Relaxed surfaces of CuVP2O8 (P21/m)

Miller indices refer to the conventional cell with roughly a = 4.9 Å, b = 5.9 Å, c = 9.8 Å, beta = 91.6°. A slab's termination, or an adsorbate's site, needn't be the most stable one. Unless it was free, the lattice is the bulk crystal's, which may come from another functional.

A (10-1) slab with H2O added as an adsorbate (8 Cu, 2 H, 65 O, 16 P and 8 V atoms), relaxed in r2SCAN with the first 36 atoms held:
99
Lattice="5.8195 0 0 0 21.2301 0 0 0 22.2667" pbc="T T F"
O 3.07 4.287 6.123
O 5.656 4.288 6.123
O 4.363 9.482 6.136
O 3.071 14.901 6.121
O 5.657 14.902 6.121
O 4.365 20.089 6.137
V 1.453 4.997 6.741
V 1.454 15.611 6.738
O 1.454 8.896 6.857
O 1.453 19.51 6.858
P 4.363 3.962 6.971
P 4.364 14.576 6.969
O 0.306 6.618 7.179
O 2.601 6.618 7.178
O 0.306 17.232 7.176
O 2.602 17.232 7.174
O 1.453 1.99 7.282
O 4.364 2.469 7.311
O 1.453 12.607 7.28
O 4.364 13.083 7.308
Cu 1.453 0.104 7.368
Cu 1.454 10.722 7.367
P 1.454 7.599 7.586
P 4.363 9.684 7.58
P 1.454 18.211 7.584
P 4.364 20.295 7.58
O 3.228 0.081 8.122
O 5.499 0.081 8.124
O 3.228 10.699 8.125
O 5.499 10.698 8.125
O 4.363 4.779 8.235
Cu 4.363 6.647 8.231
O 4.363 15.393 8.233
Cu 4.363 17.26 8.234
O 1.453 4.248 8.354
O 1.454 14.866 8.351
O 4.368 8.487 8.522
O 4.361 19.103 8.529
P 1.454 2.686 8.628
P 1.456 13.302 8.625
V 4.362 1.412 8.914
V 4.364 12.023 8.926
O 1.471 7.837 9.092
O 1.451 18.468 9.106
O 0.209 2.38 9.472
O 2.701 2.387 9.468
O 0.212 12.997 9.47
O 2.703 13.001 9.465
O 3.105 16.915 10.293
O 5.6 16.916 10.293
O 3.016 6.286 10.408
O 5.513 6.348 10.359
O 4.353 0.814 10.649
O 4.365 11.433 10.669
V 1.442 17.883 10.839
V 1.373 7.196 10.854
P 4.353 16.609 11.129
O 1.439 0.191 11.222
P 4.287 5.991 11.229
O 1.469 10.831 11.208
O 4.324 4.426 11.441
O 4.354 15.046 11.398
Cu 1.421 2.032 11.525
O 0.387 8.578 11.546
Cu 1.443 12.673 11.504
O 1.441 14.537 11.52
O 1.406 3.903 11.571
O 2.696 8.646 11.583
O 0.301 19.214 11.629
O 2.573 19.213 11.64
P 1.526 9.591 12.074
P 4.337 1.063 12.17
P 4.354 11.704 12.187
P 1.434 20.23 12.174
Cu 4.348 19.18 12.391
O 1.442 16.839 12.456
O 4.353 17.298 12.478
O 3.184 2.04 12.577
O 5.479 2.044 12.591
O 1.397 6.184 12.574
O 4.289 6.634 12.591
O 3.205 12.699 12.57
O 5.504 12.691 12.585
Cu 4.19 8.533 12.82
P 1.442 15.345 12.791
P 1.405 4.688 12.858
O 4.335 21 12.904
O 4.348 10.444 12.972
V 4.353 14.306 13.013
V 4.318 3.644 13.05
O 1.474 9.765 13.545
O 0.15 15.016 13.638
O 2.736 15.016 13.635
O 1.425 20.442 13.617
O 0.108 4.338 13.702
O 2.7 4.326 13.696
H 0.306 8.938 14.227
H 5.691 7.435 14.36
O 5.336 8.333 14.398

A (10-1) slab with H2O added as an adsorbate (8 Cu, 2 H, 65 O, 16 P and 8 V atoms), relaxed in r2SCAN with the first 36 atoms held:
99
Lattice="5.8195 0 0 0 21.2301 0 0 0 22.2667" pbc="T T F"
O 3.07 4.287 6.123
O 5.656 4.288 6.123
O 4.363 9.482 6.136
O 3.071 14.901 6.121
O 5.657 14.902 6.121
O 4.365 20.089 6.137
V 1.453 4.997 6.741
V 1.454 15.611 6.738
O 1.454 8.896 6.857
O 1.453 19.51 6.858
P 4.363 3.962 6.971
P 4.364 14.576 6.969
O 0.306 6.618 7.179
O 2.601 6.618 7.178
O 0.306 17.232 7.176
O 2.602 17.232 7.174
O 1.453 1.99 7.282
O 4.364 2.469 7.311
O 1.453 12.607 7.28
O 4.364 13.083 7.308
Cu 1.453 0.104 7.368
Cu 1.454 10.722 7.367
P 1.454 7.599 7.586
P 4.363 9.684 7.58
P 1.454 18.211 7.584
P 4.364 20.295 7.58
O 3.228 0.081 8.122
O 5.499 0.081 8.124
O 3.228 10.699 8.125
O 5.499 10.698 8.125
O 4.363 4.779 8.235
Cu 4.363 6.647 8.231
O 4.363 15.393 8.233
Cu 4.363 17.26 8.234
O 1.453 4.248 8.354
O 1.454 14.866 8.351
O 4.363 8.489 8.526
O 4.363 19.102 8.529
P 1.453 2.686 8.627
P 1.454 13.302 8.626
V 4.363 1.413 8.91
V 4.364 12.028 8.919
O 1.454 7.842 9.107
O 1.455 18.466 9.109
O 0.206 2.381 9.465
O 2.701 2.381 9.465
O 0.207 13 9.465
O 2.701 13.001 9.464
O 3.119 6.29 10.328
O 5.609 6.29 10.329
O 3.117 16.924 10.301
O 5.611 16.924 10.302
O 4.363 0.796 10.636
O 4.364 11.445 10.654
V 1.454 7.246 10.847
V 1.454 17.888 10.846
P 4.364 16.62 11.14
O 1.454 0.198 11.21
P 4.363 5.969 11.178
O 1.454 10.804 11.22
O 4.363 15.057 11.411
Cu 1.453 2.052 11.498
O 1.454 3.919 11.53
O 4.363 4.431 11.483
Cu 1.453 12.644 11.523
O 1.453 14.516 11.527
O 0.318 8.594 11.635
O 2.589 8.594 11.637
O 0.32 19.225 11.652
O 2.587 19.224 11.653
P 4.363 1.088 12.147
P 1.453 9.609 12.171
P 4.363 11.696 12.177
P 1.454 20.251 12.173
Cu 4.363 8.572 12.398
Cu 4.363 19.206 12.383
O 3.207 2.053 12.549
O 5.519 2.053 12.547
O 1.454 6.219 12.48
O 4.364 6.699 12.508
O 1.454 16.828 12.453
O 4.364 17.319 12.483
O 3.216 12.68 12.583
O 5.51 12.68 12.584
P 1.453 4.724 12.803
P 1.453 15.333 12.79
O 4.362 10.402 12.906
O 4.363 21.031 12.909
V 4.363 14.295 13.016
V 4.363 3.652 13.132
O 1.452 9.831 13.613
O 0.16 15.01 13.639
O 2.747 15.009 13.639
O 1.453 20.491 13.616
O 0.181 4.381 13.668
O 2.727 4.381 13.667
O 4.362 2.647 15.048
H 3.604 2.053 15.125
H 5.144 2.087 15.142

A (10-1) slab with NH3 added as an adsorbate (8 Cu, 3 H, 1 N, 64 O, 16 P and 8 V atoms), relaxed in r2SCAN with the first 36 atoms held:
100
Lattice="5.8195 0 0 0 21.2301 0 0 0 22.2667" pbc="T T F"
O 3.07 4.287 6.123
O 5.656 4.288 6.123
O 4.363 9.482 6.136
O 3.071 14.901 6.121
O 5.657 14.902 6.121
O 4.365 20.089 6.137
V 1.453 4.997 6.741
V 1.454 15.611 6.738
O 1.454 8.896 6.857
O 1.453 19.51 6.858
P 4.363 3.962 6.971
P 4.364 14.576 6.969
O 0.306 6.618 7.179
O 2.601 6.618 7.178
O 0.306 17.232 7.176
O 2.602 17.232 7.174
O 1.453 1.99 7.282
O 4.364 2.469 7.311
O 1.453 12.607 7.28
O 4.364 13.083 7.308
Cu 1.453 0.104 7.368
Cu 1.454 10.722 7.367
P 1.454 7.599 7.586
P 4.363 9.684 7.58
P 1.454 18.211 7.584
P 4.364 20.295 7.58
O 3.228 0.081 8.122
O 5.499 0.081 8.124
O 3.228 10.699 8.125
O 5.499 10.698 8.125
O 4.363 4.779 8.235
Cu 4.363 6.647 8.231
O 4.363 15.393 8.233
Cu 4.363 17.26 8.234
O 1.453 4.248 8.354
O 1.454 14.866 8.351
O 4.363 8.489 8.527
O 4.363 19.102 8.528
P 1.453 2.684 8.628
P 1.454 13.304 8.625
V 4.363 1.41 8.918
V 4.364 12.032 8.912
O 1.454 7.855 9.11
O 1.455 18.454 9.104
O 0.207 2.382 9.467
O 2.701 2.382 9.466
O 0.207 12.998 9.464
O 2.701 12.999 9.463
O 3.115 6.308 10.301
O 5.609 6.309 10.301
O 3.118 16.906 10.333
O 5.608 16.906 10.333
O 4.364 11.415 10.637
O 4.363 0.825 10.654
V 1.452 7.272 10.846
V 1.453 17.854 10.844
P 4.362 6.004 11.139
O 1.453 0.186 11.228
O 1.454 10.813 11.222
P 4.363 16.575 11.183
O 4.363 4.44 11.407
Cu 1.453 2.026 11.524
O 1.453 3.898 11.525
Cu 1.452 12.668 11.508
O 1.453 14.534 11.542
O 4.363 15.044 11.485
O 0.317 19.206 11.635
O 2.589 19.206 11.636
O 0.319 8.608 11.653
O 2.585 8.606 11.655
P 4.362 11.701 12.15
P 4.362 1.077 12.175
P 1.452 9.632 12.18
P 1.453 20.217 12.173
Cu 4.362 8.588 12.38
Cu 4.363 19.184 12.391
O 1.452 6.211 12.454
O 4.363 6.7 12.483
O 1.453 16.837 12.487
O 4.363 17.312 12.51
O 3.216 2.062 12.583
O 5.509 2.062 12.583
O 3.206 12.665 12.554
O 5.518 12.664 12.555
P 1.452 4.715 12.789
P 1.452 15.343 12.811
O 4.36 10.411 12.907
O 4.362 21.014 12.907
V 4.362 3.677 13.011
V 4.362 14.253 13.15
O 0.159 4.391 13.638
O 2.746 4.391 13.638
O 1.45 9.861 13.625
O 1.452 20.433 13.617
O 0.182 15.004 13.68
O 2.724 15.005 13.679
N 4.361 13.277 15.093
H 3.548 12.675 15.181
H 5.185 12.691 15.192
H 4.349 13.944 15.857

A (10-1) slab (8 Cu, 64 O, 16 P and 8 V atoms), relaxed in r2SCAN with the first 36 atoms held:
96
Lattice="5.8195 0 0 0 21.2301 0 0 0 22.2667" pbc="T T F"
O 3.07 4.287 6.123
O 5.656 4.288 6.123
O 4.363 9.482 6.136
O 3.071 14.901 6.121
O 5.657 14.902 6.121
O 4.365 20.089 6.137
V 1.453 4.997 6.741
V 1.454 15.611 6.738
O 1.454 8.896 6.857
O 1.453 19.51 6.858
P 4.363 3.962 6.971
P 4.364 14.576 6.969
O 0.306 6.618 7.179
O 2.601 6.618 7.178
O 0.306 17.232 7.176
O 2.602 17.232 7.174
O 1.453 1.99 7.282
O 4.364 2.469 7.311
O 1.453 12.607 7.28
O 4.364 13.083 7.308
Cu 1.453 0.104 7.368
Cu 1.454 10.722 7.367
P 1.454 7.599 7.586
P 4.363 9.684 7.58
P 1.454 18.211 7.584
P 4.364 20.295 7.58
O 3.228 0.081 8.122
O 5.499 0.081 8.124
O 3.228 10.699 8.125
O 5.499 10.698 8.125
O 4.363 4.779 8.235
Cu 4.363 6.647 8.231
O 4.363 15.393 8.233
Cu 4.363 17.26 8.234
O 1.453 4.248 8.354
O 1.454 14.866 8.351
O 4.363 8.489 8.527
O 4.363 19.102 8.529
P 1.453 2.684 8.627
P 1.454 13.302 8.626
V 4.363 1.412 8.92
V 4.364 12.029 8.92
O 1.454 7.854 9.108
O 1.455 18.464 9.107
O 0.207 2.38 9.466
O 2.7 2.381 9.466
O 0.207 12.999 9.465
O 2.701 12.999 9.464
O 3.118 6.296 10.296
O 5.611 6.295 10.297
O 3.118 16.91 10.297
O 5.612 16.909 10.298
O 4.363 0.825 10.654
O 4.364 11.441 10.654
V 1.454 7.264 10.843
V 1.455 17.877 10.842
P 4.364 5.992 11.135
P 4.365 16.606 11.136
O 1.454 0.188 11.229
O 1.454 10.804 11.228
O 4.364 4.428 11.408
O 4.364 15.043 11.409
Cu 1.455 2.03 11.528
O 1.454 3.898 11.527
Cu 1.455 12.646 11.526
O 1.455 14.514 11.528
O 0.319 8.595 11.638
O 2.59 8.596 11.638
O 0.319 19.209 11.637
O 2.59 19.21 11.638
P 4.364 1.079 12.176
P 1.454 9.612 12.178
P 4.364 11.695 12.177
P 1.454 20.226 12.178
Cu 4.364 8.572 12.396
Cu 4.364 19.186 12.394
O 1.455 6.209 12.453
O 4.364 6.686 12.48
O 1.455 16.824 12.455
O 4.364 17.301 12.48
O 3.216 2.059 12.585
O 5.511 2.06 12.584
O 3.216 12.674 12.586
O 5.512 12.675 12.585
P 1.454 4.716 12.792
P 1.455 15.331 12.793
O 4.364 10.396 12.905
O 4.364 21.011 12.904
V 4.364 3.681 13.021
V 4.364 14.295 13.023
O 0.161 4.39 13.639
O 2.747 4.39 13.639
O 1.454 9.822 13.622
O 0.161 15.005 13.64
O 2.748 15.004 13.64
O 1.454 20.436 13.622

A (10-1) slab with H added as an adsorbate (8 Cu, 1 H, 64 O, 16 P and 8 V atoms, net moment 1 μB), relaxed in r2SCAN with the first 36 atoms held:
97
Lattice="5.8195 0 0 0 21.2301 0 0 0 22.2667" pbc="T T F"
O 3.07 4.287 6.123
O 5.656 4.288 6.123
O 4.363 9.482 6.136
O 3.071 14.901 6.121
O 5.657 14.902 6.121
O 4.365 20.089 6.137
V 1.453 4.997 6.741
V 1.454 15.611 6.738
O 1.454 8.896 6.857
O 1.453 19.51 6.858
P 4.363 3.962 6.971
P 4.364 14.576 6.969
O 0.306 6.618 7.179
O 2.601 6.618 7.178
O 0.306 17.232 7.176
O 2.602 17.232 7.174
O 1.453 1.99 7.282
O 4.364 2.469 7.311
O 1.453 12.607 7.28
O 4.364 13.083 7.308
Cu 1.453 0.104 7.368
Cu 1.454 10.722 7.367
P 1.454 7.599 7.586
P 4.363 9.684 7.58
P 1.454 18.211 7.584
P 4.364 20.295 7.58
O 3.228 0.081 8.122
O 5.499 0.081 8.124
O 3.228 10.699 8.125
O 5.499 10.698 8.125
O 4.363 4.779 8.235
Cu 4.363 6.647 8.231
O 4.363 15.393 8.233
Cu 4.363 17.26 8.234
O 1.453 4.248 8.354
O 1.454 14.866 8.351
O 4.363 8.487 8.527
O 4.363 19.099 8.53
P 1.453 2.682 8.63
P 1.454 13.3 8.63
V 4.363 1.415 8.917
V 4.364 12.031 8.929
O 1.455 7.846 9.109
O 1.453 18.481 9.092
O 0.207 2.372 9.467
O 2.7 2.373 9.466
O 0.21 13.008 9.476
O 2.699 13.008 9.476
O 3.116 6.266 10.293
O 5.613 6.267 10.293
O 3.117 16.873 10.406
O 5.635 16.861 10.417
O 4.363 0.817 10.657
O 4.364 11.43 10.656
V 1.455 7.244 10.836
V 1.459 17.736 10.776
P 4.365 5.957 11.127
O 1.456 10.794 11.233
P 4.369 16.504 11.264
O 1.458 0.146 11.398
O 4.365 4.394 11.406
O 1.455 3.864 11.54
O 4.364 15.009 11.54
Cu 1.456 1.998 11.597
O 0.322 8.573 11.629
O 2.589 8.573 11.629
Cu 1.456 12.642 11.584
O 0.316 19.143 11.592
O 2.588 19.136 11.601
O 1.456 14.55 11.748
P 4.364 1.056 12.176
P 1.456 9.594 12.174
P 4.366 11.644 12.184
P 1.451 20.092 12.209
Cu 4.365 19.16 12.348
O 1.455 6.186 12.448
Cu 4.366 8.528 12.374
O 4.364 6.646 12.475
O 3.221 2.036 12.605
O 5.508 2.034 12.604
O 3.207 12.589 12.626
O 5.525 12.589 12.624
O 4.37 17.292 12.564
O 1.461 16.777 12.75
P 1.455 4.697 12.796
O 4.366 10.331 12.888
O 4.362 20.979 12.893
V 4.365 3.665 13.029
P 1.457 15.181 13.107
V 4.366 14.154 13.23
H 1.458 17.389 13.504
O 0.163 4.373 13.647
O 2.748 4.373 13.646
O 1.456 9.786 13.62
O 1.449 20.1 13.675
O 0.183 14.919 13.925
O 2.729 14.915 13.926

A (10-1) slab with H added as an adsorbate (8 Cu, 1 H, 64 O, 16 P and 8 V atoms, net moment 0.5 μB), relaxed in r2SCAN with the first 36 atoms held:
97
Lattice="5.8195 0 0 0 21.2301 0 0 0 22.2667" pbc="T T F"
O 3.07 4.287 6.123
O 5.656 4.288 6.123
O 4.363 9.482 6.136
O 3.071 14.901 6.121
O 5.657 14.902 6.121
O 4.365 20.089 6.137
V 1.453 4.997 6.741
V 1.454 15.611 6.738
O 1.454 8.896 6.857
O 1.453 19.51 6.858
P 4.363 3.962 6.971
P 4.364 14.576 6.969
O 0.306 6.618 7.179
O 2.601 6.618 7.178
O 0.306 17.232 7.176
O 2.602 17.232 7.174
O 1.453 1.99 7.282
O 4.364 2.469 7.311
O 1.453 12.607 7.28
O 4.364 13.083 7.308
Cu 1.453 0.104 7.368
Cu 1.454 10.722 7.367
P 1.454 7.599 7.586
P 4.363 9.684 7.58
P 1.454 18.211 7.584
P 4.364 20.295 7.58
O 3.228 0.081 8.122
O 5.499 0.081 8.124
O 3.228 10.699 8.125
O 5.499 10.698 8.125
O 4.363 4.779 8.235
Cu 4.363 6.647 8.231
O 4.363 15.393 8.233
Cu 4.363 17.26 8.234
O 1.453 4.248 8.354
O 1.454 14.866 8.351
O 4.362 8.487 8.527
O 4.363 19.105 8.532
P 1.458 2.689 8.623
P 1.454 13.301 8.628
V 4.364 1.412 8.904
V 4.364 12.032 8.925
O 1.45 7.845 9.108
O 1.451 18.461 9.089
O 0.221 2.373 9.48
O 2.703 2.382 9.469
O 0.207 13 9.469
O 2.701 13 9.468
O 3.104 6.276 10.305
O 5.602 6.279 10.302
O 3.119 16.852 10.343
O 5.609 16.869 10.349
O 4.366 0.8 10.672
O 4.364 11.43 10.658
V 1.446 7.25 10.839
V 1.461 17.633 10.819
P 4.354 5.963 11.135
O 1.468 0.212 11.198
O 1.452 10.784 11.244
P 4.365 16.527 11.215
Cu 1.424 2.083 11.449
O 4.353 4.401 11.404
O 1.43 3.931 11.532
O 4.371 15.011 11.494
O 2.622 19.198 11.514
O 0.312 8.574 11.637
O 2.583 8.571 11.639
Cu 1.454 12.626 11.567
O 1.457 14.493 11.623
O 0.317 19.198 11.634
P 1.481 20.153 11.947
P 4.331 1.086 12.174
P 1.449 9.588 12.186
P 4.363 11.655 12.184
Cu 4.357 19.184 12.347
Cu 4.358 8.532 12.391
O 1.44 6.217 12.483
O 4.356 6.647 12.487
O 4.359 17.314 12.507
O 5.494 2.026 12.617
O 3.175 2.05 12.589
O 3.213 12.617 12.616
O 5.516 12.614 12.617
O 1.459 16.775 12.587
P 1.436 4.729 12.813
O 4.36 10.346 12.897
P 1.458 15.281 12.913
O 4.257 21.013 12.936
V 4.347 3.687 13.041
V 4.367 14.209 13.143
O 1.491 20.361 13.507
O 1.448 9.777 13.633
O 0.151 4.381 13.663
O 2.725 4.382 13.66
O 0.168 14.938 13.754
O 2.747 14.937 13.755
H 2.224 20.923 13.8

A (10-1) slab with H added as an adsorbate (8 Cu, 1 H, 64 O, 16 P and 8 V atoms, net moment 3 μB), relaxed in r2SCAN with the first 36 atoms held:
97
Lattice="5.8195 0 0 0 21.2301 0 0 0 22.2667" pbc="T T F"
O 3.07 4.287 6.123
O 5.656 4.288 6.123
O 4.363 9.482 6.136
O 3.071 14.901 6.121
O 5.657 14.902 6.121
O 4.365 20.089 6.137
V 1.453 4.997 6.741
V 1.454 15.611 6.738
O 1.454 8.896 6.857
O 1.453 19.51 6.858
P 4.363 3.962 6.971
P 4.364 14.576 6.969
O 0.306 6.618 7.179
O 2.601 6.618 7.178
O 0.306 17.232 7.176
O 2.602 17.232 7.174
O 1.453 1.99 7.282
O 4.364 2.469 7.311
O 1.453 12.607 7.28
O 4.364 13.083 7.308
Cu 1.453 0.104 7.368
Cu 1.454 10.722 7.367
P 1.454 7.599 7.586
P 4.363 9.684 7.58
P 1.454 18.211 7.584
P 4.364 20.295 7.58
O 3.228 0.081 8.122
O 5.499 0.081 8.124
O 3.228 10.699 8.125
O 5.499 10.698 8.125
O 4.363 4.779 8.235
Cu 4.363 6.647 8.231
O 4.363 15.393 8.233
Cu 4.363 17.26 8.234
O 1.453 4.248 8.354
O 1.454 14.866 8.351
O 4.376 8.487 8.527
O 4.358 19.104 8.532
P 1.482 2.694 8.616
P 1.453 13.3 8.629
V 4.356 1.401 8.933
V 4.365 12.031 8.926
O 1.479 7.851 9.107
O 1.441 18.446 9.092
O 2.746 2.422 9.429
O 0.277 2.359 9.526
O 0.206 12.997 9.467
O 2.7 12.993 9.469
O 3.216 6.309 10.236
O 5.709 6.232 10.28
O 3.098 16.814 10.331
O 5.591 16.825 10.341
O 4.307 0.887 10.69
O 4.374 11.414 10.655
V 1.523 7.232 10.828
V 1.439 17.592 10.808
O 1.267 0.101 10.947
P 4.44 5.926 11.077
P 4.342 16.484 11.206
Cu 1.364 1.969 11.315
O 1.477 10.746 11.26
O 4.389 4.376 11.355
O 4.359 14.968 11.483
O 2.577 19.184 11.475
O 1.461 3.821 11.615
O 2.648 8.552 11.64
Cu 1.473 12.588 11.575
O 1.461 14.453 11.619
O 0.284 19.084 11.623
O 0.378 8.521 11.66
P 1.395 20.133 11.835
P 4.127 1.044 12.233
P 1.504 9.552 12.202
P 4.387 11.62 12.183
Cu 4.313 19.139 12.338
O 1.597 6.163 12.416
Cu 4.419 8.481 12.382
O 4.44 6.574 12.458
O 4.317 17.269 12.496
O 2.75 1.588 12.616
O 3.23 12.571 12.629
O 5.533 12.586 12.615
O 1.453 16.739 12.567
O 5.137 2.115 12.752
P 1.573 4.693 12.837
O 4.407 10.304 12.882
P 1.457 15.246 12.905
O 4.414 20.941 12.876
V 4.536 3.899 13.089
V 4.368 14.177 13.14
O 1.465 20.496 13.353
H 1.847 0.157 13.478
O 1.509 9.736 13.649
O 2.846 4.368 13.694
O 0.167 14.91 13.746
O 2.744 14.906 13.748
O 0.331 4.466 13.776

A (10-1) slab with CO added as an adsorbate (1 C, 8 Cu, 65 O, 16 P and 8 V atoms), relaxed in r2SCAN with the first 36 atoms held:
98
Lattice="5.8195 0 0 0 21.2301 0 0 0 22.2667" pbc="T T F"
O 3.07 4.287 6.123
O 5.656 4.288 6.123
O 4.363 9.482 6.136
O 3.071 14.901 6.121
O 5.657 14.902 6.121
O 4.365 20.089 6.137
V 1.453 4.997 6.741
V 1.454 15.611 6.738
O 1.454 8.896 6.857
O 1.453 19.51 6.858
P 4.363 3.962 6.971
P 4.364 14.576 6.969
O 0.306 6.618 7.179
O 2.601 6.618 7.178
O 0.306 17.232 7.176
O 2.602 17.232 7.174
O 1.453 1.99 7.282
O 4.364 2.469 7.311
O 1.453 12.607 7.28
O 4.364 13.083 7.308
Cu 1.453 0.104 7.368
Cu 1.454 10.722 7.367
P 1.454 7.599 7.586
P 4.363 9.684 7.58
P 1.454 18.211 7.584
P 4.364 20.295 7.58
O 3.228 0.081 8.122
O 5.499 0.081 8.124
O 3.228 10.699 8.125
O 5.499 10.698 8.125
O 4.363 4.779 8.235
Cu 4.363 6.647 8.231
O 4.363 15.393 8.233
Cu 4.363 17.26 8.234
O 1.453 4.248 8.354
O 1.454 14.866 8.351
O 4.358 8.489 8.527
O 4.366 19.101 8.525
P 1.458 2.684 8.627
P 1.455 13.303 8.625
V 4.362 1.408 8.924
V 4.362 12.031 8.917
O 1.441 7.859 9.107
O 1.465 18.456 9.1
O 0.216 2.373 9.474
O 2.708 2.387 9.461
O 0.211 12.996 9.469
O 2.703 13.003 9.463
O 3.081 6.302 10.296
O 5.575 6.314 10.29
O 3.103 16.936 10.298
O 5.592 16.932 10.359
O 4.356 0.82 10.667
O 4.356 11.442 10.654
V 1.423 7.277 10.841
V 1.43 17.88 10.849
P 4.331 6.005 11.13
O 1.432 10.815 11.232
P 4.328 16.616 11.164
O 1.458 0.205 11.258
O 4.332 4.441 11.4
O 4.317 15.046 11.405
Cu 1.401 2.049 11.528
O 1.404 3.917 11.524
Cu 1.421 12.659 11.522
O 1.417 14.528 11.533
O 0.287 8.61 11.631
O 2.559 8.604 11.644
O 0.298 19.22 11.552
O 2.61 19.222 11.662
P 1.425 20.202 12.148
P 4.305 1.094 12.183
P 1.423 9.623 12.18
P 4.334 11.698 12.174
Cu 4.333 8.581 12.392
O 1.415 6.225 12.451
O 4.334 6.695 12.477
O 1.438 16.828 12.486
O 4.303 17.25 12.538
O 3.165 2.098 12.558
O 5.459 2.069 12.601
O 3.183 12.677 12.573
O 5.478 12.68 12.592
P 1.411 4.732 12.79
P 1.419 15.332 12.807
Cu 4.257 19.146 12.766
O 4.328 10.403 12.907
V 4.323 3.699 13.013
V 4.327 14.296 13.018
O 4.255 21.061 12.961
O 0.122 4.406 13.641
O 2.707 4.407 13.634
O 1.413 9.825 13.624
O 0.122 15.008 13.649
O 1.345 20.359 13.608
O 2.706 14.986 13.656
C 5.17 18.949 14.556
O 5.563 18.719 15.582

A (10-1) slab with CO added as an adsorbate (1 C, 8 Cu, 65 O, 16 P and 8 V atoms), relaxed in r2SCAN with the first 36 atoms held:
98
Lattice="5.8195 0 0 0 21.2301 0 0 0 22.2667" pbc="T T F"
O 3.07 4.287 6.123
O 5.656 4.288 6.123
O 4.363 9.482 6.136
O 3.071 14.901 6.121
O 5.657 14.902 6.121
O 4.365 20.089 6.137
V 1.453 4.997 6.741
V 1.454 15.611 6.738
O 1.454 8.896 6.857
O 1.453 19.51 6.858
P 4.363 3.962 6.971
P 4.364 14.576 6.969
O 0.306 6.618 7.179
O 2.601 6.618 7.178
O 0.306 17.232 7.176
O 2.602 17.232 7.174
O 1.453 1.99 7.282
O 4.364 2.469 7.311
O 1.453 12.607 7.28
O 4.364 13.083 7.308
Cu 1.453 0.104 7.368
Cu 1.454 10.722 7.367
P 1.454 7.599 7.586
P 4.363 9.684 7.58
P 1.454 18.211 7.584
P 4.364 20.295 7.58
O 3.228 0.081 8.122
O 5.499 0.081 8.124
O 3.228 10.699 8.125
O 5.499 10.698 8.125
O 4.363 4.779 8.235
Cu 4.363 6.647 8.231
O 4.363 15.393 8.233
Cu 4.363 17.26 8.234
O 1.453 4.248 8.354
O 1.454 14.866 8.351
O 4.362 8.489 8.526
O 4.361 19.102 8.529
P 1.455 2.685 8.627
P 1.455 13.302 8.626
V 4.363 1.413 8.914
V 4.363 12.03 8.919
O 1.451 7.844 9.107
O 1.452 18.467 9.107
O 0.209 2.38 9.468
O 2.703 2.384 9.464
O 0.209 12.998 9.467
O 2.703 13.001 9.463
O 3.106 6.285 10.327
O 5.598 6.288 10.325
O 3.107 16.917 10.297
O 5.6 16.919 10.296
O 4.362 0.814 10.644
O 4.362 11.445 10.654
V 1.443 7.251 10.844
V 1.443 17.886 10.844
P 4.354 16.615 11.136
O 1.452 0.199 11.227
P 4.353 5.97 11.172
O 1.45 10.806 11.227
O 4.354 15.052 11.409
Cu 1.44 2.048 11.519
O 1.44 3.916 11.538
O 4.353 4.428 11.478
Cu 1.441 12.647 11.525
O 1.441 14.516 11.526
O 0.306 8.597 11.626
O 2.577 8.593 11.637
O 0.306 19.223 11.633
O 2.575 19.217 11.649
P 4.35 1.087 12.161
P 1.441 9.609 12.172
P 4.351 11.698 12.177
P 1.44 20.24 12.178
Cu 4.353 8.574 12.393
Cu 4.353 19.199 12.386
O 1.441 6.227 12.475
O 4.355 6.699 12.503
O 1.442 16.828 12.451
O 4.356 17.312 12.479
O 3.197 2.06 12.563
O 5.503 2.057 12.57
O 3.204 12.681 12.58
O 5.498 12.679 12.589
P 1.441 4.733 12.802
P 1.441 15.334 12.79
O 4.344 10.401 12.905
O 4.341 21.024 12.905
V 4.352 14.298 13.017
V 4.351 3.657 13.125
O 1.431 9.818 13.616
O 0.149 15.01 13.639
O 2.735 15.01 13.638
O 1.426 20.452 13.622
O 0.164 4.403 13.667
O 2.719 4.404 13.665
C 4.35 2.675 15.193
O 4.35 2.203 16.208
